Relaxed crystal structures

PdSb2 (Pa-3), relaxed in PBE:
{"group": "Pa-3", "cell": {"a": 6.569}, "sites": [["Pd", "4a", 0, 0, 0], ["Sb", "8c", 0.3733, 0.3733, 0.3733]]}

HfPdSb (Pnma), relaxed in PBE:
{"group": "Pnma", "cell": {"a": 6.634, "b": 4.439, "c": 8.02}, "sites": [["Hf", "4c", 0.0165, 0.25, 0.7096], ["Pd", "4c", 0.1695, 0.25, 0.0753], ["Sb", "4c", 0.7568, 0.25, 0.0992]]}

HfPdSb (F-43m), relaxed in PBE:
{"group": "F-43m", "cell": {"a": 6.396}, "sites": [["Hf", "4a", 0, 0, 0], ["Sb", "4b", 0.5, 0.5, 0.5], ["Pd", "4c", 0.25, 0.25, 0.25]]}

Ti3Pd4Sb4 (P-43m), relaxed in PBE:
{"group": "P-43m", "cell": {"a": 6.194}, "sites": [["Ti", "3c", 0, 0.5, 0.5], ["Sb", "1b", 0.5, 0.5, 0.5], ["Sb", "3d", 0.5, 0, 0], ["Pd", "4e", 0.2574, 0.2574, 0.2574]]}

Nb3Pd4Sb4 (P-43m), relaxed in PBE:
{"group": "P-43m", "cell": {"a": 6.25}, "sites": [["Nb", "3c", 0, 0.5, 0.5], ["Sb", "1b", 0.5, 0.5, 0.5], ["Sb", "3d", 0.5, 0, 0], ["Pd", "4e", 0.2531, 0.2531, 0.2531]]}

Sc4Pd3Sb4 (P-43m), relaxed in PBE:
{"group": "P-43m", "cell": {"a": 6.291}, "sites": [["Pd", "3c", 0, 0.5, 0.5], ["Sc", "4e", 0.236, 0.236, 0.236], ["Sb", "4e", 0.7528, 0.7528, 0.7528]]}

La4Pd3Sb8 (P-42m), relaxed in PBE:
{"group": "P-42m", "cell": {"a": 6.391, "c": 10.055}, "sites": [["Pd", "1d", 0.5, 0.5, 0], ["Pd", "2e", 0.5, 0, 0], ["La", "4n", 0.2522, 0.2522, 0.2444], ["Sb", "4n", 0.2388, 0.2388, 0.8602], ["Sb", "1c", 0, 0, 0.5], ["Sb", "1b", 0.5, 0.5, 0.5], ["Sb", "2f", 0.5, 0, 0.5]]}

Y4Pd3Sb8 (P-42m), relaxed in PBE:
{"group": "P-42m", "cell": {"a": 6.259, "c": 9.518}, "sites": [["Pd", "1d", 0.5, 0.5, 0], ["Pd", "2e", 0.5, 0, 0], ["Y", "4n", 0.2536, 0.2536, 0.2426], ["Sb", "4n", 0.2368, 0.2368, 0.8454], ["Sb", "1c", 0, 0, 0.5], ["Sb", "1b", 0.5, 0.5, 0.5], ["Sb", "2f", 0.5, 0, 0.5]]}

TiMnPd2Sb2 (I-42d), relaxed in PBE:
{"group": "I-42d", "cell": {"a": 6.226, "c": 12.504}, "sites": [["Ti", "4a", 0, 0, 0], ["Mn", "4b", 0, 0, 0.5], ["Pd", "8d", 0.2336, 0.25, 0.125], ["Sb", "8c", 0, 0, 0.2554]]}

LiHfPd2Sb2 (I-42d), relaxed in PBE:
{"group": "I-42d", "cell": {"a": 6.3, "c": 12.749}, "sites": [["Hf", "4a", 0, 0, 0], ["Li", "4b", 0, 0, 0.5], ["Pd", "8d", 0.2395, 0.25, 0.125], ["Sb", "8c", 0, 0, 0.2548]]}

LiTiPd2Sb2 (I-42d), relaxed in PBE:
{"group": "I-42d", "cell": {"a": 6.184, "c": 12.582}, "sites": [["Ti", "4a", 0, 0, 0], ["Li", "4b", 0, 0, 0.5], ["Pd", "8d", 0.2317, 0.25, 0.125], ["Sb", "8c", 0, 0, 0.2566]]}
